Relaxed structures from a DFT study of Cl substituting for Ru at the Σ5 (310)[001] symmetric tilt grain boundary in CsCl-type RuAl

They can include metastable forms and reference structures, such as a clean host or a free molecule. Learned potentials proposed many of the starting structures, and made any amorphous part.

A periodic cell (Al78ClRu77), relaxed in r2SCAN with the first 24 atoms held:
156
Lattice="8.9491 0 0 0 9.4332 0 0 0 25.0331" pbc="T T T"
Ru 1.492 8.683 0.612
Ru 4.475 8.683 0.612
Ru 7.458 8.683 0.612
Al 0 4.099 0.861
Al 2.983 4.099 0.861
Al 5.966 4.099 0.861
Ru 1.492 5.923 1.692
Ru 4.475 5.923 1.692
Ru 7.458 5.923 1.692
Al 0 0.98 1.961
Al 2.983 0.98 1.961
Al 5.966 0.98 1.961
Al 0 8.631 23.527
Al 2.983 8.631 23.527
Al 5.966 8.631 23.527
Ru 1.492 3.82 23.87
Ru 4.475 3.82 23.87
Ru 7.458 3.82 23.87
Al 0 1.786 24.472
Al 2.983 1.786 24.472
Al 5.966 1.786 24.472
Ru 0 6.539 24.729
Ru 2.983 6.539 24.729
Ru 5.966 6.539 24.729
Ru 1.489 2.957 2.54
Ru 4.475 2.957 2.526
Ru 7.458 2.953 2.528
Al 2.972 7.749 2.642
Al 5.966 7.747 2.633
Al 0.009 7.751 2.64
Al 0.001 4.816 3.6
Al 2.964 4.819 3.599
Al 5.983 4.842 3.561
Ru 1.489 0.115 3.715
Ru 4.471 0.094 3.682
Ru 7.458 0.093 3.68
Al 2.993 2.026 4.517
Al 5.969 1.996 4.53
Al 8.931 2.01 4.539
Ru 1.483 6.708 4.503
Ru 4.468 6.713 4.483
Ru 7.466 6.717 4.488
Ru 4.523 3.896 5.372
Ru 7.431 3.875 5.415
Ru 1.474 3.848 5.469
Al 5.969 8.543 5.533
Al 0.003 8.549 5.568
Al 2.969 8.526 5.556
Al 5.979 5.755 6.349
Ru 4.457 1.018 6.441
Al 8.939 5.75 6.384
Al 2.974 5.759 6.362
Ru 7.444 1.024 6.451
Ru 1.508 1.063 6.489
Al 3.164 3.032 7.12
Al 5.953 2.905 7.346
Al 8.777 2.952 7.265
Ru 1.469 7.549 7.433
Ru 4.506 7.551 7.378
Ru 7.43 7.579 7.398
Al 8.868 0.01 8.286
Al 5.944 0.067 8.304
Ru 1.506 4.721 8.296
Ru 4.475 4.822 8.266
Ru 7.434 4.809 8.269
Al 3.05 9.322 8.255
Cl 1.841 2.242 8.865
Ru 4.342 1.981 9.286
Al 2.978 6.605 9.299
Al 5.971 6.628 9.33
Al 8.925 6.588 9.311
Ru 7.372 1.979 9.371
Al 5.934 3.939 10.052
Al 8.834 3.952 10.085
Al 3.112 4.061 10.163
Ru 1.474 8.459 10.19
Ru 4.452 8.482 10.204
Ru 7.443 8.509 10.205
Al 0.013 0.842 10.982
Al 5.903 0.835 11.012
Al 2.974 0.772 11.071
Ru 1.475 5.554 11.367
Ru 7.441 5.645 11.37
Ru 4.505 5.688 11.401
Al 2.941 7.632 11.977
Al 5.977 7.716 12
Al 8.932 7.669 11.975
Ru 3.043 2.881 12.279
Ru 6.019 2.906 12.263
Ru 8.872 2.896 12.264
Ru 7.452 0.702 13.133
Ru 1.484 0.756 13.111
Ru 4.488 0.735 13.168
Al 2.991 5.325 13.396
Al 5.986 5.346 13.414
Al 8.932 5.338 13.402
Ru 1.485 3.51 14.228
Ru 4.501 3.508 14.258
Ru 7.455 3.505 14.284
Al 0.005 8.442 14.495
Al 5.972 8.434 14.518
Al 2.986 8.451 14.491
Ru 1.497 6.469 15.072
Ru 4.476 6.465 15.08
Ru 7.466 6.466 15.103
Al 0.004 1.669 15.163
Al 2.984 1.68 15.164
Al 5.972 1.661 15.179
Al 0.013 4.624 16.171
Al 2.984 4.62 16.16
Al 5.967 4.628 16.178
Ru 1.496 9.328 16.213
Ru 4.474 9.325 16.224
Ru 7.466 9.324 16.226
Ru 1.495 2.711 17.018
Ru 4.479 2.711 17.023
Ru 7.462 2.711 17.027
Al 0.011 7.398 17.076
Al 2.983 7.397 17.07
Al 5.966 7.397 17.081
Ru 1.498 5.558 18.025
Ru 4.474 5.558 18.025
Ru 7.463 5.558 18.029
Al 0.007 0.877 18.082
Al 2.983 0.877 18.08
Al 5.968 0.876 18.082
Al 0.004 3.635 18.902
Al 2.985 3.634 18.901
Al 5.968 3.636 18.903
Ru 1.495 8.388 18.96
Ru 4.475 8.389 18.962
Ru 7.461 8.389 18.96
Ru 1.494 1.807 19.939
Ru 4.477 1.807 19.939
Ru 7.46 1.807 19.94
Al 0.003 6.542 19.922
Al 2.985 6.542 19.923
Al 5.967 6.542 19.921
Ru 1.493 4.607 20.769
Ru 4.476 4.606 20.769
Ru 7.459 4.606 20.769
Al 0.003 9.316 20.825
Al 2.984 9.317 20.826
Al 5.967 9.316 20.825
Al 0.002 2.826 21.824
Al 2.984 2.826 21.824
Al 5.967 2.826 21.824
Ru 1.492 7.447 21.877
Ru 4.476 7.447 21.878
Ru 7.459 7.447 21.876
Al 0.001 5.486 22.537
Al 2.984 5.486 22.537
Al 5.968 5.486 22.536
Ru 1.492 0.952 22.704
Ru 4.475 0.952 22.704
Ru 7.458 0.952 22.704

A periodic cell (Al78ClRu77), relaxed in r2SCAN with the first 24 atoms held:
156
Lattice="8.9491 0 0 0 9.4332 0 0 0 25.0331" pbc="T T T"
Ru 1.492 8.683 0.612
Ru 4.475 8.683 0.612
Ru 7.458 8.683 0.612
Al 0 4.099 0.861
Al 2.983 4.099 0.861
Al 5.966 4.099 0.861
Ru 1.492 5.923 1.692
Ru 4.475 5.923 1.692
Ru 7.458 5.923 1.692
Al 0 0.98 1.961
Al 2.983 0.98 1.961
Al 5.966 0.98 1.961
Al 0 8.631 23.527
Al 2.983 8.631 23.527
Al 5.966 8.631 23.527
Ru 1.492 3.82 23.87
Ru 4.475 3.82 23.87
Ru 7.458 3.82 23.87
Al 0 1.786 24.472
Al 2.983 1.786 24.472
Al 5.966 1.786 24.472
Ru 0 6.539 24.729
Ru 2.983 6.539 24.729
Ru 5.966 6.539 24.729
Ru 1.492 2.955 2.533
Ru 4.474 2.955 2.529
Ru 7.458 2.955 2.529
Al 0.002 7.75 2.626
Al 2.982 7.75 2.626
Al 5.966 7.75 2.625
Al 0.003 4.803 3.614
Al 2.981 4.804 3.614
Al 5.967 4.806 3.61
Ru 1.492 0.096 3.679
Ru 4.474 0.096 3.678
Ru 7.458 0.097 3.679
Al 0.007 2.027 4.525
Al 2.978 2.026 4.526
Al 5.967 2.026 4.519
Ru 1.492 6.711 4.481
Ru 4.47 6.712 4.471
Ru 7.464 6.712 4.471
Ru 1.493 3.865 5.471
Ru 4.48 3.861 5.466
Ru 7.454 3.861 5.466
Al 0.004 8.545 5.539
Al 2.981 8.544 5.54
Al 5.967 8.535 5.536
Al 5.967 5.798 6.336
Ru 1.493 1.026 6.43
Ru 4.472 1.027 6.399
Ru 7.463 1.027 6.399
Al 0 5.773 6.356
Al 2.986 5.773 6.356
Al 5.967 2.842 7.365
Al 2.987 2.873 7.352
Al 8.948 2.873 7.352
Ru 1.493 7.605 7.425
Ru 4.466 7.614 7.394
Ru 7.469 7.614 7.393
Al 5.968 0.106 8.246
Ru 4.5 4.784 8.191
Ru 7.436 4.783 8.19
Al 0.019 0.098 8.269
Al 2.967 0.098 8.27
Ru 1.493 4.83 8.252
Al 3.047 6.562 9.239
Al 5.968 6.571 9.236
Al 8.888 6.562 9.238
Ru 4.464 1.925 9.33
Ru 7.472 1.925 9.33
Ru 1.494 1.974 9.343
Al 3.066 3.879 9.929
Al 8.87 3.879 9.928
Al 5.968 3.886 9.98
Ru 4.458 8.485 10.121
Ru 7.479 8.486 10.121
Al 0.078 0.753 10.995
Al 2.911 0.752 10.995
Al 5.968 0.799 11.012
Ru 4.464 5.581 11.31
Ru 7.472 5.58 11.309
Ru 1.493 5.036 11.434
Cl 1.494 7.415 11.479
Al 5.968 7.599 11.805
Ru 3.121 2.904 12.174
Ru 5.967 2.9 12.216
Ru 8.814 2.904 12.174
Al 3.546 7.762 12.259
Al 8.391 7.761 12.26
Ru 4.439 0.627 13.121
Ru 7.498 0.626 13.12
Ru 1.495 0.935 13.188
Al 2.998 5.355 13.427
Al 5.969 5.382 13.38
Al 8.938 5.355 13.427
Ru 4.498 3.521 14.219
Ru 7.438 3.52 14.218
Ru 1.494 3.562 14.159
Al 5.969 8.421 14.444
Al 0.09 8.492 14.567
Al 2.898 8.493 14.567
Al 5.968 1.659 15.125
Ru 4.46 6.499 15.085
Ru 7.478 6.499 15.086
Al 2.999 1.723 15.168
Al 8.938 1.723 15.168
Ru 1.494 6.482 15.172
Al 0.003 4.62 16.155
Al 2.984 4.62 16.155
Al 5.968 4.655 16.151
Ru 4.485 9.336 16.209
Ru 7.452 9.336 16.208
Ru 1.494 9.385 16.288
Ru 1.493 2.732 17.014
Ru 4.493 2.73 17.005
Ru 7.444 2.729 17.005
Al 0 7.417 17.101
Al 2.987 7.416 17.1
Al 5.968 7.412 17.07
Ru 1.493 5.557 18.048
Ru 4.476 5.568 18.023
Ru 7.46 5.568 18.023
Al 3.01 0.904 18.091
Al 5.968 0.885 18.075
Al 8.925 0.904 18.091
Al 2.993 3.639 18.897
Al 5.967 3.65 18.899
Al 8.941 3.639 18.897
Ru 1.493 8.406 18.972
Ru 4.479 8.4 18.965
Ru 7.455 8.4 18.965
Ru 1.492 1.818 19.937
Ru 4.482 1.818 19.941
Ru 7.451 1.818 19.941
Al 5.967 6.546 19.918
Al 2.986 6.551 19.925
Al 8.948 6.551 19.925
Ru 1.492 4.61 20.769
Ru 4.475 4.612 20.768
Ru 7.458 4.613 20.769
Al 2.986 9.327 20.83
Al 5.966 9.323 20.83
Al 8.947 9.326 20.829
Al 0 2.829 21.824
Al 2.984 2.829 21.824
Al 5.966 2.832 21.83
Ru 1.492 7.45 21.879
Ru 4.475 7.451 21.875
Ru 7.457 7.451 21.876
Al 0.001 5.488 22.537
Al 2.983 5.488 22.537
Al 5.966 5.49 22.537
Ru 1.492 0.954 22.704
Ru 4.475 0.954 22.705
Ru 7.458 0.954 22.705

A slab (Al78ClRu77, net moment 5.3 μB), relaxed in r2SCAN with the first 24 atoms held:
156
Lattice="8.9491 0 0 0 9.4332 0 0 0 37.64" pbc="T T F"
Al 0.002 8.624 17.707
Al 2.985 8.624 17.707
Al 5.968 8.624 17.707
Ru 1.493 3.805 18.046
Ru 4.476 3.805 18.046
Ru 7.459 3.805 18.046
Al 0.002 1.776 18.647
Al 2.985 1.776 18.647
Al 5.968 1.776 18.647
Ru 0.002 6.536 18.913
Ru 2.985 6.536 18.913
Ru 5.968 6.536 18.913
Ru 1.493 8.679 19.827
Ru 4.476 8.679 19.827
Ru 7.459 8.679 19.827
Al 0.002 4.094 20.071
Al 2.985 4.094 20.071
Al 5.968 4.094 20.071
Ru 1.493 5.921 20.908
Ru 4.476 5.921 20.908
Ru 7.459 5.921 20.908
Al 0.002 0.979 21.171
Al 2.985 0.979 21.171
Al 5.968 0.979 21.171
Cl 1.499 1.508 5.126
Ru 3.049 2.671 6.554
Ru 5.912 2.664 6.55
Ru 1.39 0.893 7.477
Ru 4.502 0.884 7.514
Ru 7.508 0.949 7.516
Al 2.966 5.359 7.602
Al 6.011 5.391 7.616
Al 0.007 5.376 7.664
Ru 1.484 3.548 8.402
Ru 7.475 3.531 8.369
Ru 4.509 3.575 8.407
Al 2.914 8.421 8.437
Al 6.019 8.406 8.442
Al 0.012 8.376 8.463
Ru 4.473 6.496 9.211
Ru 1.504 6.481 9.263
Ru 7.464 6.493 9.263
Al 2.955 1.698 9.411
Al 5.979 1.703 9.438
Al 0.017 1.721 9.451
Al 0.002 4.628 10.346
Al 2.97 4.625 10.313
Al 5.993 4.633 10.324
Ru 1.49 9.291 10.331
Ru 4.474 9.283 10.297
Ru 7.461 9.291 10.331
Ru 1.504 2.73 11.241
Ru 4.471 2.729 11.205
Ru 7.456 2.726 11.234
Al 0.007 7.404 11.226
Al 2.988 7.407 11.216
Al 5.962 7.405 11.211
Al 0.004 0.848 12.207
Al 2.99 0.839 12.198
Al 5.96 0.843 12.197
Ru 1.499 5.553 12.204
Ru 4.476 5.555 12.184
Ru 7.459 5.556 12.203
Al 0.002 3.636 13.1
Al 2.994 3.641 13.099
Al 5.96 3.64 13.093
Ru 1.496 8.379 13.123
Ru 4.477 8.379 13.115
Ru 7.457 8.38 13.112
Ru 1.498 1.785 14.087
Ru 4.477 1.785 14.086
Ru 7.455 1.786 14.084
Al 0.002 6.537 14.094
Al 2.99 6.533 14.091
Al 5.963 6.534 14.089
Ru 1.494 4.602 14.954
Ru 4.477 4.603 14.955
Ru 7.458 4.602 14.953
Al 0 9.309 14.992
Al 2.987 9.306 14.994
Al 5.968 9.305 14.992
Al 0.001 2.808 15.981
Al 2.986 2.811 15.985
Al 5.968 2.81 15.985
Ru 1.492 7.44 16.049
Ru 4.476 7.44 16.049
Ru 7.46 7.441 16.045
Al 0.001 5.479 16.72
Al 2.984 5.48 16.721
Al 5.969 5.48 16.72
Ru 1.493 0.943 16.872
Ru 4.476 0.942 16.872
Ru 7.46 0.943 16.872
Ru 1.493 2.96 21.759
Ru 4.476 2.959 21.758
Ru 7.46 2.96 21.759
Al 0.002 7.744 21.86
Al 2.985 7.744 21.86
Al 5.967 7.744 21.859
Al 0.002 4.818 22.831
Al 2.985 4.818 22.831
Al 5.967 4.818 22.831
Ru 1.493 0.104 22.896
Ru 4.476 0.104 22.896
Ru 7.459 0.104 22.896
Ru 1.493 6.716 23.721
Ru 4.476 6.716 23.721
Ru 7.459 6.716 23.721
Al 0.002 2.025 23.754
Al 2.985 2.025 23.753
Al 5.968 2.025 23.753
Ru 1.494 3.872 24.693
Ru 4.477 3.871 24.693
Ru 7.46 3.871 24.693
Al 0.002 8.561 24.754
Al 2.985 8.561 24.754
Al 5.968 8.561 24.754
Al 0.003 5.782 25.607
Al 2.986 5.782 25.607
Al 5.969 5.782 25.607
Ru 1.494 1.042 25.653
Ru 4.477 1.042 25.653
Ru 7.46 1.042 25.653
Al 0.003 2.914 26.589
Al 2.986 2.914 26.589
Al 5.969 2.914 26.589
Ru 1.494 7.639 26.612
Ru 4.477 7.639 26.612
Ru 7.46 7.639 26.612
Al 0.004 0.091 27.541
Al 2.987 0.091 27.541
Al 5.97 0.091 27.541
Ru 1.495 4.809 27.464
Ru 4.478 4.809 27.464
Ru 7.461 4.809 27.464
Ru 1.496 2.013 28.548
Ru 4.479 2.013 28.548
Ru 7.462 2.013 28.548
Al 0.003 6.653 28.464
Al 2.986 6.653 28.464
Al 5.969 6.653 28.464
Al 0.004 3.894 29.334
Al 2.986 3.894 29.334
Al 5.97 3.894 29.334
Ru 1.495 8.554 29.495
Ru 4.479 8.554 29.495
Ru 7.462 8.554 29.495
Al 0.003 0.944 30.169
Al 2.986 0.944 30.169
Al 5.969 0.944 30.169
Ru 1.496 5.667 30.341
Ru 4.479 5.667 30.341
Ru 7.462 5.667 30.341
Al 0.003 7.441 31.14
Al 2.986 7.441 31.14
Al 5.969 7.441 31.14

A slab (Al78ClRu77, net moment 5.6 μB), relaxed in r2SCAN with the first 24 atoms held:
156
Lattice="8.9491 0 0 0 9.4332 0 0 0 37.64" pbc="T T F"
Al 0.002 8.624 17.707
Al 2.985 8.624 17.707
Al 5.968 8.624 17.707
Ru 1.493 3.805 18.046
Ru 4.476 3.805 18.046
Ru 7.459 3.805 18.046
Al 0.002 1.776 18.647
Al 2.985 1.776 18.647
Al 5.968 1.776 18.647
Ru 0.002 6.536 18.913
Ru 2.985 6.536 18.913
Ru 5.968 6.536 18.913
Ru 1.493 8.679 19.827
Ru 4.476 8.679 19.827
Ru 7.459 8.679 19.827
Al 0.002 4.094 20.071
Al 2.985 4.094 20.071
Al 5.968 4.094 20.071
Ru 1.493 5.921 20.908
Ru 4.476 5.921 20.908
Ru 7.459 5.921 20.908
Al 0.002 0.979 21.171
Al 2.985 0.979 21.171
Al 5.968 0.979 21.171
Cl 0.006 1.298 5.579
Ru 3.061 2.686 6.544
Ru 5.898 2.685 6.547
Ru 1.452 0.9 7.457
Ru 4.478 0.887 7.512
Ru 7.508 0.899 7.456
Al 2.951 5.382 7.613
Al 6.005 5.382 7.613
Al 0.005 5.391 7.662
Ru 1.472 3.553 8.389
Ru 4.478 3.566 8.386
Ru 7.487 3.553 8.388
Al 2.932 8.416 8.442
Al 6.024 8.416 8.442
Al 0.004 8.382 8.498
Ru 4.478 6.498 9.214
Ru 1.499 6.492 9.268
Ru 7.458 6.491 9.267
Al 0.004 1.697 9.419
Al 2.971 1.71 9.429
Al 5.985 1.71 9.428
Al 0.004 4.633 10.346
Al 2.964 4.624 10.312
Al 5.992 4.624 10.312
Ru 1.503 9.296 10.33
Ru 4.478 9.283 10.307
Ru 7.454 9.296 10.328
Ru 1.496 2.726 11.229
Ru 4.478 2.734 11.211
Ru 7.46 2.726 11.23
Al 0.003 7.413 11.232
Al 2.991 7.407 11.217
Al 5.965 7.407 11.216
Al 0.003 0.845 12.2
Al 2.994 0.845 12.2
Al 5.962 0.845 12.199
Ru 1.497 5.556 12.203
Ru 4.478 5.552 12.18
Ru 7.458 5.556 12.203
Al 0.003 3.638 13.097
Al 2.989 3.641 13.094
Al 5.965 3.641 13.094
Ru 1.499 8.381 13.121
Ru 4.478 8.38 13.117
Ru 7.456 8.381 13.122
Ru 1.496 1.786 14.084
Ru 4.477 1.788 14.087
Ru 7.459 1.786 14.083
Al 0.002 6.537 14.094
Al 2.992 6.532 14.089
Al 5.962 6.532 14.089
Ru 1.494 4.602 14.953
Ru 4.476 4.602 14.953
Ru 7.459 4.602 14.954
Al 0.003 9.309 14.994
Al 2.987 9.309 14.994
Al 5.967 9.309 14.994
Al 0.002 2.808 15.981
Al 2.985 2.81 15.985
Al 5.969 2.81 15.985
Ru 1.494 7.44 16.048
Ru 4.476 7.44 16.048
Ru 7.459 7.44 16.048
Al 0.002 5.48 16.72
Al 2.985 5.48 16.72
Al 5.968 5.48 16.72
Ru 1.493 0.943 16.872
Ru 4.477 0.943 16.873
Ru 7.46 0.943 16.872
Ru 1.493 2.96 21.759
Ru 4.476 2.959 21.758
Ru 7.46 2.96 21.759
Al 0.002 7.744 21.86
Al 2.985 7.744 21.859
Al 5.968 7.744 21.859
Al 0.002 4.818 22.831
Al 2.985 4.818 22.831
Al 5.967 4.818 22.831
Ru 1.493 0.104 22.896
Ru 4.476 0.104 22.896
Ru 7.459 0.104 22.896
Ru 1.493 6.716 23.721
Ru 4.476 6.716 23.721
Ru 7.459 6.716 23.721
Al 0.002 2.025 23.754
Al 2.985 2.025 23.753
Al 5.968 2.025 23.753
Ru 1.494 3.872 24.693
Ru 4.477 3.871 24.693
Ru 7.46 3.872 24.693
Al 0.002 8.561 24.754
Al 2.985 8.561 24.754
Al 5.968 8.561 24.754
Al 0.003 5.782 25.607
Al 2.986 5.782 25.607
Al 5.969 5.782 25.607
Ru 1.494 1.042 25.653
Ru 4.477 1.042 25.653
Ru 7.46 1.042 25.653
Al 0.003 2.914 26.589
Al 2.986 2.914 26.589
Al 5.969 2.914 26.589
Ru 1.494 7.639 26.612
Ru 4.477 7.639 26.612
Ru 7.46 7.639 26.612
Al 0.004 0.091 27.541
Al 2.987 0.091 27.541
Al 5.97 0.091 27.541
Ru 1.495 4.809 27.464
Ru 4.478 4.809 27.464
Ru 7.461 4.809 27.464
Ru 1.496 2.013 28.548
Ru 4.479 2.013 28.548
Ru 7.462 2.013 28.548
Al 0.003 6.653 28.464
Al 2.986 6.653 28.464
Al 5.969 6.653 28.464
Al 0.004 3.894 29.334
Al 2.986 3.894 29.334
Al 5.97 3.894 29.334
Ru 1.496 8.554 29.495
Ru 4.479 8.554 29.495
Ru 7.462 8.554 29.496
Al 0.003 0.944 30.169
Al 2.986 0.944 30.169
Al 5.969 0.944 30.169
Ru 1.496 5.667 30.341
Ru 4.479 5.667 30.341
Ru 7.462 5.667 30.341
Al 0.003 7.441 31.14
Al 2.986 7.441 31.14
Al 5.969 7.44 31.14

A slab (Al78ClRu77, net moment 4.3 μB), relaxed in r2SCAN with the first 24 atoms held:
156
Lattice="8.9491 0 0 0 9.4332 0 0 0 37.64" pbc="T T F"
Al 0.002 8.624 17.707
Al 2.985 8.624 17.707
Al 5.968 8.624 17.707
Ru 1.493 3.805 18.046
Ru 4.476 3.805 18.046
Ru 7.459 3.805 18.046
Al 0.002 1.776 18.647
Al 2.985 1.776 18.647
Al 5.968 1.776 18.647
Ru 0.002 6.536 18.913
Ru 2.985 6.536 18.913
Ru 5.968 6.536 18.913
Ru 1.493 8.679 19.827
Ru 4.476 8.679 19.827
Ru 7.459 8.679 19.827
Al 0.002 4.094 20.071
Al 2.985 4.094 20.071
Al 5.968 4.094 20.071
Ru 1.493 5.921 20.908
Ru 4.476 5.921 20.908
Ru 7.459 5.921 20.908
Al 0.002 0.979 21.171
Al 2.985 0.979 21.171
Al 5.968 0.979 21.171
Cl 1.496 1.808 4.82
Ru 5.968 2.753 6.436
Ru 0.161 2.389 6.692
Ru 2.83 2.387 6.694
Ru 4.573 0.929 7.524
Ru 7.369 0.931 7.524
Al 2.998 5.373 7.621
Al 5.969 5.38 7.616
Al 8.941 5.373 7.621
Ru 1.495 3.571 8.427
Ru 4.471 3.552 8.37
Ru 7.468 3.553 8.369
Al 5.97 8.352 8.438
Al 3.043 8.382 8.475
Al 8.896 8.382 8.476
Ru 1.495 6.503 9.201
Ru 4.484 6.464 9.26
Ru 7.456 6.464 9.26
Al 0.009 1.699 9.397
Al 2.98 1.699 9.396
Al 5.97 1.74 9.479
Al 5.969 4.617 10.341
Ru 1.496 9.279 10.296
Ru 4.477 9.291 10.316
Ru 7.462 9.291 10.317
Al 2.994 4.64 10.352
Al 8.943 4.639 10.352
Ru 1.494 2.71 11.201
Ru 4.465 2.729 11.223
Ru 7.472 2.729 11.224
Al 2.994 7.4 11.216
Al 5.969 7.411 11.22
Al 8.944 7.4 11.216
Al 0 0.844 12.197
Al 2.988 0.844 12.197
Al 5.969 0.843 12.2
Ru 1.494 5.562 12.198
Ru 4.481 5.557 12.208
Ru 7.456 5.556 12.209
Al 0.013 3.636 13.092
Al 2.974 3.636 13.091
Al 5.968 3.635 13.095
Ru 1.494 8.379 13.117
Ru 4.477 8.378 13.123
Ru 7.459 8.378 13.123
Ru 1.494 1.783 14.087
Ru 4.476 1.786 14.085
Ru 7.459 1.786 14.085
Al 0.002 6.534 14.093
Al 2.985 6.534 14.093
Al 5.968 6.535 14.1
Ru 1.493 4.601 14.955
Ru 4.475 4.599 14.954
Ru 7.461 4.599 14.953
Al 0.002 9.309 14.992
Al 2.985 9.309 14.993
Al 5.968 9.309 14.995
Al 0.003 2.808 15.984
Al 2.984 2.808 15.984
Al 5.968 2.809 15.985
Ru 1.493 7.444 16.039
Ru 7.46 7.44 16.05
Ru 4.475 7.44 16.05
Al 0.002 5.48 16.72
Al 2.984 5.48 16.72
Al 5.968 5.478 16.719
Ru 1.493 0.942 16.873
Ru 4.476 0.942 16.873
Ru 7.46 0.942 16.873
Ru 1.493 2.959 21.759
Ru 4.476 2.959 21.758
Ru 7.46 2.959 21.758
Al 0.001 7.744 21.86
Al 2.985 7.744 21.86
Al 5.968 7.744 21.86
Al 0.002 4.818 22.831
Al 2.985 4.818 22.831
Al 5.968 4.818 22.831
Ru 1.493 0.104 22.896
Ru 4.476 0.104 22.896
Ru 7.459 0.104 22.896
Ru 1.493 6.716 23.721
Ru 4.476 6.716 23.721
Ru 7.459 6.716 23.721
Al 0.002 2.025 23.754
Al 2.985 2.025 23.754
Al 5.968 2.025 23.753
Ru 1.494 3.871 24.693
Ru 4.477 3.871 24.693
Ru 7.46 3.871 24.693
Al 0.002 8.561 24.753
Al 2.985 8.561 24.753
Al 5.968 8.561 24.753
Al 0.003 5.782 25.607
Al 2.986 5.782 25.607
Al 5.969 5.782 25.607
Ru 1.494 1.042 25.653
Ru 4.477 1.042 25.653
Ru 7.46 1.042 25.653
Al 0.003 2.914 26.589
Al 2.986 2.914 26.589
Al 5.969 2.914 26.589
Ru 1.494 7.639 26.611
Ru 4.477 7.639 26.612
Ru 7.46 7.639 26.612
Al 0.004 0.091 27.541
Al 2.987 0.091 27.541
Al 5.97 0.091 27.541
Ru 1.495 4.809 27.464
Ru 4.478 4.809 27.464
Ru 7.461 4.809 27.464
Ru 1.495 2.013 28.548
Ru 4.479 2.013 28.548
Ru 7.462 2.013 28.548
Al 0.003 6.653 28.464
Al 2.986 6.653 28.464
Al 5.969 6.653 28.464
Al 0.003 3.894 29.334
Al 2.986 3.894 29.334
Al 5.97 3.894 29.334
Ru 1.495 8.554 29.495
Ru 4.478 8.554 29.495
Ru 7.461 8.554 29.495
Al 0.003 0.944 30.169
Al 2.986 0.944 30.169
Al 5.969 0.944 30.169
Ru 1.495 5.667 30.341
Ru 4.479 5.667 30.341
Ru 7.462 5.667 30.341
Al 0.003 7.441 31.14
Al 2.986 7.441 31.14
Al 5.969 7.441 31.14
